Relaxed structures from a DFT study of the reaction GeH4(g) → GeH3* + H* (dissociative adsorption; GeH3 goes to the C atom and H to the Si atom) at an atom of a step's edge and a top atom bonded to it (bare Si and bare C) on otherwise H-covered 4H-SiC(000-1) with bilayer steps

They can include metastable forms and reference structures, such as a clean host or a free molecule. Learned potentials proposed many of the starting structures, and made any amorphous part.

A slab (C80GeH74Si80), relaxed in r2SCAN+rVV10 with the first 96 atoms held:
235
Lattice="12.2996 0 0 0 21.3035 0 0 0 25" pbc="T T F"
H 0 0 6
H 3.075 0 6
H 6.15 0 6
H 9.225 0 6
H 1.537 2.663 6
H 4.612 2.663 6
H 7.687 2.663 6
H 10.762 2.663 6
H 0 5.326 6
H 3.075 5.326 6
H 6.15 5.326 6
H 9.225 5.326 6
H 1.537 7.989 6
H 4.612 7.989 6
H 7.687 7.989 6
H 10.762 7.989 6
H 0 10.652 6
H 3.075 10.652 6
H 6.15 10.652 6
H 9.225 10.652 6
H 1.537 13.315 6
H 4.612 13.315 6
H 7.687 13.315 6
H 10.762 13.315 6
H 0 15.978 6
H 3.075 15.978 6
H 6.15 15.978 6
H 9.225 15.978 6
H 1.537 18.641 6
H 4.612 18.641 6
H 7.687 18.641 6
H 10.762 18.641 6
Si 0 0 7.49
Si 3.075 0 7.49
Si 6.15 0 7.49
Si 9.225 0 7.49
Si 1.537 2.663 7.49
Si 4.612 2.663 7.49
Si 7.687 2.663 7.49
Si 10.762 2.663 7.49
Si 0 5.326 7.49
Si 3.075 5.326 7.49
Si 6.15 5.326 7.49
Si 9.225 5.326 7.49
Si 1.537 7.989 7.49
Si 4.612 7.989 7.49
Si 7.687 7.989 7.49
Si 10.762 7.989 7.49
Si 0 10.652 7.49
Si 3.075 10.652 7.49
Si 6.15 10.652 7.49
Si 9.225 10.652 7.49
Si 1.537 13.315 7.49
Si 4.612 13.315 7.49
Si 7.687 13.315 7.49
Si 10.762 13.315 7.49
Si 0 15.978 7.49
Si 3.075 15.978 7.49
Si 6.15 15.978 7.49
Si 9.225 15.978 7.49
Si 1.537 18.641 7.49
Si 4.612 18.641 7.49
Si 7.687 18.641 7.49
Si 10.762 18.641 7.49
C 0 1.775 8.117
C 3.075 1.775 8.117
C 6.15 1.775 8.117
C 9.225 1.775 8.117
C 1.537 4.438 8.117
C 4.612 4.438 8.117
C 7.687 4.438 8.117
C 10.762 4.438 8.117
C 0 7.101 8.117
C 3.075 7.101 8.117
C 6.15 7.101 8.117
C 9.225 7.101 8.117
C 1.537 9.764 8.117
C 4.612 9.764 8.117
C 7.687 9.764 8.117
C 10.762 9.764 8.117
C 0 12.427 8.117
C 3.075 12.427 8.117
C 6.15 12.427 8.117
C 9.225 12.427 8.117
C 1.537 15.09 8.117
C 4.612 15.09 8.117
C 7.687 15.09 8.117
C 10.762 15.09 8.117
C 0 17.753 8.117
C 3.075 17.753 8.117
C 6.15 17.753 8.117
C 9.225 17.753 8.117
C 1.537 20.416 8.117
C 4.612 20.416 8.117
C 7.687 20.416 8.117
C 10.762 20.416 8.117
Si 0 1.778 10.002
Si 3.075 1.778 10.002
Si 6.149 1.777 10.002
Si 9.225 1.777 10.002
Si 1.537 4.442 9.999
Si 4.611 4.441 9.997
Si 7.689 4.437 9.996
Si 10.763 4.44 9.998
Si 0.002 7.105 10
Si 3.069 7.113 10
Si 6.151 7.098 9.999
Si 9.229 7.102 9.996
Si 1.539 9.759 10.001
Si 4.589 9.771 10.008
Si 7.703 9.763 9.993
Si 10.769 9.761 10
Si 0.004 12.421 9.999
Si 3.079 12.422 10.003
Si 6.138 12.422 10.001
Si 9.227 12.424 9.997
Si 1.539 15.087 10.009
Si 4.612 15.088 10.009
Si 7.686 15.088 10.008
Si 10.764 15.088 10.008
Si 0.001 17.746 10.014
Si 3.075 17.745 10.014
Si 6.15 17.745 10.014
Si 9.225 17.746 10.014
Si 1.538 20.421 9.986
Si 4.612 20.421 9.986
Si 7.687 20.421 9.986
Si 10.762 20.421 9.986
C 1.538 0.889 10.591
C 4.612 0.889 10.591
C 7.687 0.889 10.591
C 10.762 0.888 10.591
C 0 3.554 10.591
C 3.075 3.555 10.592
C 6.149 3.555 10.591
C 9.225 3.554 10.593
C 1.537 6.214 10.583
C 4.611 6.218 10.582
C 7.691 6.214 10.578
C 10.763 6.215 10.582
C -0.001 8.872 10.632
C 3.064 8.871 10.627
C 6.159 8.869 10.63
C 9.228 8.871 10.631
C 1.538 11.533 10.63
C 4.61 11.543 10.642
C 7.688 11.534 10.628
C 10.762 11.532 10.63
C 0 14.194 10.629
C 3.075 14.196 10.629
C 6.15 14.196 10.628
C 9.225 14.195 10.628
C 0 19.537 10.567
C 3.075 19.537 10.567
C 6.15 19.537 10.567
C 9.225 19.537 10.567
C 1.537 16.866 10.664
C 4.612 16.866 10.664
C 7.688 16.866 10.664
C 10.762 16.866 10.664
H 1.537 0.883 11.692
H 4.612 0.882 11.692
H 7.687 0.882 11.692
H 10.762 0.882 11.692
H 0 3.558 11.693
H 3.074 3.558 11.693
H 6.15 3.553 11.693
H 9.225 3.557 11.694
H 1.54 6.205 11.683
H 4.584 6.202 11.682
H 7.713 6.192 11.676
H 10.765 6.201 11.682
H 0 19.583 11.661
H 3.075 19.583 11.661
H 6.15 19.583 11.661
H 9.225 19.583 11.661
Si 0.011 8.866 12.514
Si 3.115 8.893 12.535
Si 9.226 8.87 12.507
Si 6.087 9.144 12.454
Si 1.542 11.51 12.522
Si 7.692 11.545 12.514
Si 10.768 11.514 12.52
Si 0.002 14.17 12.517
Si 3.077 14.165 12.518
Si 6.147 14.17 12.517
Si 9.227 14.177 12.516
Si 4.607 11.476 12.574
Si 1.539 16.839 12.565
Si 4.612 16.84 12.565
Si 7.687 16.841 12.565
Si 10.763 16.842 12.565
H 3.08 7.47 13.012
H 9.198 7.469 13.043
H 12.296 7.461 13.035
H 6.198 7.299 13.066
C 1.541 9.732 13.119
C 7.688 9.738 13.12
C 10.761 9.729 13.121
C 0.001 12.394 13.116
C 3.071 12.395 13.124
C 6.153 12.399 13.12
C 9.233 12.398 13.118
C 1.539 15.046 13.115
C 4.612 15.048 13.115
C 7.687 15.048 13.113
C 10.764 15.049 13.115
C 4.603 9.732 13.16
C 0.002 17.598 13.314
C 3.075 17.598 13.314
C 6.15 17.598 13.314
C 9.225 17.599 13.314
H 0.003 18.689 13.303
H 3.074 18.689 13.303
H 6.15 18.689 13.304
H 9.225 18.69 13.304
H 7.055 5.177 13.958
H 1.552 9.743 14.218
H 10.762 9.735 14.22
H 7.642 9.768 14.216
H 0.003 12.401 14.217
H 3.059 12.396 14.225
H 6.168 12.405 14.22
H 9.227 12.406 14.218
H 1.539 15.034 14.216
H 4.613 15.034 14.216
H 7.687 15.036 14.214
H 10.764 15.038 14.216
Ge 6.226 6.396 14.336
H 0.001 17.296 14.37
H 3.076 17.296 14.37
H 6.15 17.296 14.37
H 9.225 17.297 14.369
H 4.787 6.032 14.638
H 6.875 7.206 15.44

A slab (C80GeH74Si80), relaxed in r2SCAN+rVV10 with the first 96 atoms held:
235
Lattice="12.2996 0 0 0 21.3035 0 0 0 25" pbc="T T F"
H 0 0 6
H 3.075 0 6
H 6.15 0 6
H 9.225 0 6
H 1.537 2.663 6
H 4.612 2.663 6
H 7.687 2.663 6
H 10.762 2.663 6
H 0 5.326 6
H 3.075 5.326 6
H 6.15 5.326 6
H 9.225 5.326 6
H 1.537 7.989 6
H 4.612 7.989 6
H 7.687 7.989 6
H 10.762 7.989 6
H 0 10.652 6
H 3.075 10.652 6
H 6.15 10.652 6
H 9.225 10.652 6
H 1.537 13.315 6
H 4.612 13.315 6
H 7.687 13.315 6
H 10.762 13.315 6
H 0 15.978 6
H 3.075 15.978 6
H 6.15 15.978 6
H 9.225 15.978 6
H 1.537 18.641 6
H 4.612 18.641 6
H 7.687 18.641 6
H 10.762 18.641 6
Si 0 0 7.49
Si 3.075 0 7.49
Si 6.15 0 7.49
Si 9.225 0 7.49
Si 1.537 2.663 7.49
Si 4.612 2.663 7.49
Si 7.687 2.663 7.49
Si 10.762 2.663 7.49
Si 0 5.326 7.49
Si 3.075 5.326 7.49
Si 6.15 5.326 7.49
Si 9.225 5.326 7.49
Si 1.537 7.989 7.49
Si 4.612 7.989 7.49
Si 7.687 7.989 7.49
Si 10.762 7.989 7.49
Si 0 10.652 7.49
Si 3.075 10.652 7.49
Si 6.15 10.652 7.49
Si 9.225 10.652 7.49
Si 1.537 13.315 7.49
Si 4.612 13.315 7.49
Si 7.687 13.315 7.49
Si 10.762 13.315 7.49
Si 0 15.978 7.49
Si 3.075 15.978 7.49
Si 6.15 15.978 7.49
Si 9.225 15.978 7.49
Si 1.537 18.641 7.49
Si 4.612 18.641 7.49
Si 7.687 18.641 7.49
Si 10.762 18.641 7.49
C 0 1.775 8.117
C 3.075 1.775 8.117
C 6.15 1.775 8.117
C 9.225 1.775 8.117
C 1.537 4.438 8.117
C 4.612 4.438 8.117
C 7.687 4.438 8.117
C 10.762 4.438 8.117
C 0 7.101 8.117
C 3.075 7.101 8.117
C 6.15 7.101 8.117
C 9.225 7.101 8.117
C 1.537 9.764 8.117
C 4.612 9.764 8.117
C 7.687 9.764 8.117
C 10.762 9.764 8.117
C 0 12.427 8.117
C 3.075 12.427 8.117
C 6.15 12.427 8.117
C 9.225 12.427 8.117
C 1.537 15.09 8.117
C 4.612 15.09 8.117
C 7.687 15.09 8.117
C 10.762 15.09 8.117
C 0 17.753 8.117
C 3.075 17.753 8.117
C 6.15 17.753 8.117
C 9.225 17.753 8.117
C 1.537 20.416 8.117
C 4.612 20.416 8.117
C 7.687 20.416 8.117
C 10.762 20.416 8.117
Si 0 1.778 10.002
Si 3.075 1.779 10.003
Si 6.15 1.778 10.001
Si 9.225 1.778 10.002
Si 1.537 4.442 9.999
Si 4.611 4.441 9.999
Si 7.688 4.438 9.999
Si 10.763 4.44 9.998
Si 0.002 7.103 10
Si 3.07 7.11 10
Si 6.151 7.095 9.998
Si 9.228 7.101 9.998
Si 1.538 9.758 10
Si 4.585 9.772 10.004
Si 7.707 9.763 9.991
Si 10.769 9.76 9.999
Si 0.004 12.421 9.999
Si 3.078 12.423 10.003
Si 6.138 12.423 10
Si 9.229 12.424 9.997
Si 1.539 15.088 10.009
Si 4.612 15.088 10.009
Si 7.686 15.088 10.008
Si 10.764 15.088 10.008
Si 0.001 17.746 10.015
Si 3.075 17.745 10.015
Si 6.15 17.746 10.015
Si 9.225 17.746 10.014
Si 1.538 20.421 9.986
Si 4.613 20.421 9.986
Si 7.687 20.421 9.986
Si 10.762 20.422 9.986
C 1.538 0.889 10.591
C 4.612 0.889 10.591
C 7.687 0.889 10.591
C 10.762 0.889 10.591
C 0 3.554 10.591
C 3.075 3.555 10.592
C 6.149 3.554 10.59
C 9.225 3.554 10.592
C 1.537 6.214 10.583
C 4.613 6.22 10.584
C 7.688 6.217 10.583
C 10.763 6.214 10.583
C -0.001 8.872 10.632
C 3.063 8.87 10.625
C 6.158 8.87 10.625
C 9.229 8.871 10.631
C 1.538 11.532 10.63
C 4.609 11.544 10.642
C 7.688 11.533 10.628
C 10.763 11.531 10.629
C 0 14.193 10.628
C 3.075 14.196 10.63
C 6.151 14.195 10.629
C 9.225 14.194 10.629
C 0 19.537 10.568
C 3.075 19.536 10.567
C 6.15 19.536 10.568
C 9.225 19.536 10.567
C 1.537 16.866 10.664
C 4.613 16.866 10.664
C 7.688 16.866 10.664
C 10.763 16.866 10.664
H 1.538 0.883 11.692
H 4.613 0.883 11.692
H 7.687 0.883 11.692
H 10.763 0.883 11.692
H 0 3.558 11.693
H 3.075 3.559 11.694
H 6.149 3.552 11.691
H 9.225 3.557 11.693
H 1.54 6.203 11.682
H 4.605 6.21 11.685
H 7.694 6.204 11.684
H 10.764 6.198 11.682
H 0 19.584 11.662
H 3.075 19.583 11.661
H 6.15 19.583 11.662
H 9.225 19.583 11.661
Si 6.088 9.191 12.429
Si 0.011 8.864 12.514
Si 3.111 8.885 12.53
Si 9.231 8.862 12.507
Si 1.542 11.507 12.522
Si 7.695 11.545 12.513
Si 10.77 11.511 12.519
Si 0.003 14.168 12.517
Si 3.078 14.164 12.518
Si 6.148 14.17 12.517
Si 9.227 14.176 12.516
Si 4.608 11.48 12.573
Si 1.539 16.837 12.565
Si 4.613 16.838 12.565
Si 7.688 16.84 12.565
Si 10.764 16.841 12.565
H 3.078 7.466 13.016
H 9.216 7.463 13.04
H 12.295 7.46 13.033
C 1.543 9.73 13.118
C 7.689 9.727 13.122
C 10.762 9.729 13.12
C 0.002 12.393 13.116
C 3.071 12.392 13.126
C 6.155 12.396 13.121
C 9.235 12.396 13.12
C 1.54 15.044 13.115
C 4.613 15.046 13.116
C 7.688 15.047 13.115
C 10.765 15.047 13.115
C 4.602 9.725 13.153
C 0.002 17.597 13.314
C 3.076 17.596 13.314
C 6.15 17.597 13.314
C 9.226 17.598 13.313
H 0.004 18.687 13.3
H 3.075 18.687 13.3
H 6.15 18.688 13.3
H 9.226 18.688 13.3
H 6.231 5.343 13.362
H 1.556 9.737 14.217
H 10.764 9.733 14.22
H 7.629 9.757 14.215
H 0.003 12.399 14.217
H 3.059 12.393 14.226
H 6.17 12.403 14.221
H 9.228 12.403 14.22
H 1.539 15.032 14.216
H 4.613 15.033 14.217
H 7.688 15.035 14.215
H 10.765 15.036 14.216
H 0.001 17.298 14.371
H 3.076 17.297 14.371
H 6.15 17.299 14.371
H 9.226 17.299 14.37
H 6.152 7.407 14.732
Ge 6.117 5.887 14.779
H 4.803 5.423 15.387
H 7.283 5.366 15.605

A slab (C80GeH74Si80), relaxed in r2SCAN+rVV10 with the first 96 atoms held:
235
Lattice="12.2996 0 0 0 21.3035 0 0 0 25" pbc="T T F"
H 0 0 6
H 3.075 0 6
H 6.15 0 6
H 9.225 0 6
H 1.537 2.663 6
H 4.612 2.663 6
H 7.687 2.663 6
H 10.762 2.663 6
H 0 5.326 6
H 3.075 5.326 6
H 6.15 5.326 6
H 9.225 5.326 6
H 1.537 7.989 6
H 4.612 7.989 6
H 7.687 7.989 6
H 10.762 7.989 6
H 0 10.652 6
H 3.075 10.652 6
H 6.15 10.652 6
H 9.225 10.652 6
H 1.537 13.315 6
H 4.612 13.315 6
H 7.687 13.315 6
H 10.762 13.315 6
H 0 15.978 6
H 3.075 15.978 6
H 6.15 15.978 6
H 9.225 15.978 6
H 1.537 18.641 6
H 4.612 18.641 6
H 7.687 18.641 6
H 10.762 18.641 6
Si 0 0 7.49
Si 3.075 0 7.49
Si 6.15 0 7.49
Si 9.225 0 7.49
Si 1.537 2.663 7.49
Si 4.612 2.663 7.49
Si 7.687 2.663 7.49
Si 10.762 2.663 7.49
Si 0 5.326 7.49
Si 3.075 5.326 7.49
Si 6.15 5.326 7.49
Si 9.225 5.326 7.49
Si 1.537 7.989 7.49
Si 4.612 7.989 7.49
Si 7.687 7.989 7.49
Si 10.762 7.989 7.49
Si 0 10.652 7.49
Si 3.075 10.652 7.49
Si 6.15 10.652 7.49
Si 9.225 10.652 7.49
Si 1.537 13.315 7.49
Si 4.612 13.315 7.49
Si 7.687 13.315 7.49
Si 10.762 13.315 7.49
Si 0 15.978 7.49
Si 3.075 15.978 7.49
Si 6.15 15.978 7.49
Si 9.225 15.978 7.49
Si 1.537 18.641 7.49
Si 4.612 18.641 7.49
Si 7.687 18.641 7.49
Si 10.762 18.641 7.49
C 0 1.775 8.117
C 3.075 1.775 8.117
C 6.15 1.775 8.117
C 9.225 1.775 8.117
C 1.537 4.438 8.117
C 4.612 4.438 8.117
C 7.687 4.438 8.117
C 10.762 4.438 8.117
C 0 7.101 8.117
C 3.075 7.101 8.117
C 6.15 7.101 8.117
C 9.225 7.101 8.117
C 1.537 9.764 8.117
C 4.612 9.764 8.117
C 7.687 9.764 8.117
C 10.762 9.764 8.117
C 0 12.427 8.117
C 3.075 12.427 8.117
C 6.15 12.427 8.117
C 9.225 12.427 8.117
C 1.537 15.09 8.117
C 4.612 15.09 8.117
C 7.687 15.09 8.117
C 10.762 15.09 8.117
C 0 17.753 8.117
C 3.075 17.753 8.117
C 6.15 17.753 8.117
C 9.225 17.753 8.117
C 1.537 20.416 8.117
C 4.612 20.416 8.117
C 7.687 20.416 8.117
C 10.762 20.416 8.117
Si 0 1.778 10.002
Si 3.075 1.779 10.002
Si 6.149 1.778 10.002
Si 9.225 1.777 10.002
Si 1.537 4.442 9.999
Si 4.611 4.441 9.999
Si 7.688 4.438 9.999
Si 10.763 4.44 9.998
Si 0.002 7.104 10
Si 3.07 7.11 10.001
Si 6.151 7.095 9.998
Si 9.228 7.101 9.999
Si 1.537 9.759 10
Si 4.585 9.772 10.004
Si 7.708 9.764 9.99
Si 10.769 9.761 9.999
Si 0.004 12.421 9.999
Si 3.078 12.422 10.003
Si 6.139 12.423 10.001
Si 9.229 12.424 9.997
Si 1.539 15.088 10.009
Si 4.612 15.088 10.009
Si 7.687 15.088 10.008
Si 10.764 15.088 10.008
Si 0.001 17.746 10.015
Si 3.075 17.745 10.015
Si 6.15 17.745 10.015
Si 9.225 17.746 10.014
Si 1.538 20.421 9.986
Si 4.613 20.421 9.986
Si 7.687 20.421 9.986
Si 10.762 20.421 9.986
C 1.538 0.889 10.591
C 4.612 0.889 10.591
C 7.687 0.889 10.591
C 10.762 0.888 10.591
C 0 3.554 10.591
C 3.075 3.555 10.592
C 6.149 3.555 10.592
C 9.225 3.554 10.591
C 1.537 6.214 10.583
C 4.613 6.22 10.586
C 7.687 6.216 10.586
C 10.763 6.214 10.583
C -0.001 8.872 10.632
C 3.063 8.87 10.623
C 6.158 8.87 10.622
C 9.229 8.872 10.631
C 1.538 11.532 10.629
C 4.609 11.543 10.644
C 7.689 11.533 10.627
C 10.763 11.532 10.63
C 0 14.194 10.629
C 3.075 14.196 10.63
C 6.151 14.195 10.628
C 9.225 14.194 10.629
C 0 19.537 10.568
C 3.075 19.536 10.568
C 6.15 19.536 10.568
C 9.225 19.536 10.568
C 1.537 16.866 10.665
C 4.613 16.866 10.664
C 7.688 16.865 10.664
C 10.763 16.866 10.664
H 1.538 0.883 11.692
H 4.613 0.882 11.692
H 7.687 0.883 11.692
H 10.763 0.883 11.692
H 0 3.558 11.692
H 3.074 3.558 11.693
H 6.149 3.555 11.693
H 9.226 3.556 11.693
H 1.539 6.203 11.682
H 4.608 6.21 11.687
H 7.69 6.202 11.687
H 10.765 6.198 11.682
H 0 19.583 11.662
H 3.075 19.583 11.661
H 6.15 19.583 11.662
H 9.225 19.583 11.661
Si 6.089 9.19 12.426
Si 0.01 8.865 12.514
Si 3.107 8.883 12.527
Si 9.233 8.862 12.507
Si 1.541 11.508 12.521
Si 7.697 11.544 12.511
Si 10.771 11.513 12.52
Si 0.003 14.169 12.517
Si 3.079 14.164 12.518
Si 6.148 14.17 12.515
Si 9.227 14.176 12.517
Si 4.608 11.479 12.576
Si 1.54 16.837 12.566
Si 4.613 16.837 12.566
Si 7.688 16.84 12.566
Si 10.764 16.841 12.565
H 3.065 7.466 13.01
H 9.225 7.463 13.036
H 12.296 7.461 13.034
C 1.543 9.732 13.117
C 7.689 9.725 13.122
C 10.763 9.731 13.12
C 0.003 12.394 13.116
C 3.07 12.392 13.126
C 6.157 12.395 13.118
C 9.235 12.396 13.12
C 1.541 15.044 13.116
C 4.613 15.045 13.115
C 7.688 15.046 13.115
C 10.765 15.047 13.116
C 4.602 9.719 13.15
C 0.002 17.596 13.314
C 3.076 17.596 13.314
C 6.15 17.596 13.314
C 9.226 17.598 13.314
H 0.004 18.687 13.3
H 3.076 18.686 13.3
H 6.149 18.687 13.3
H 9.225 18.688 13.3
H 1.557 9.738 14.216
H 10.764 9.734 14.22
H 7.629 9.758 14.216
H 0.004 12.4 14.217
H 3.053 12.398 14.225
H 6.186 12.411 14.217
H 9.227 12.402 14.22
H 1.54 15.032 14.217
H 4.614 15.03 14.216
H 7.686 15.033 14.216
H 10.764 15.036 14.216
H 0.001 17.298 14.371
H 3.076 17.296 14.371
H 6.15 17.298 14.371
H 9.226 17.299 14.371
H 4.392 10.909 16.039
H 4.562 13.368 16.38
H 6.523 11.926 16.812
Ge 5.004 12.003 16.896
H 4.579 11.865 18.351
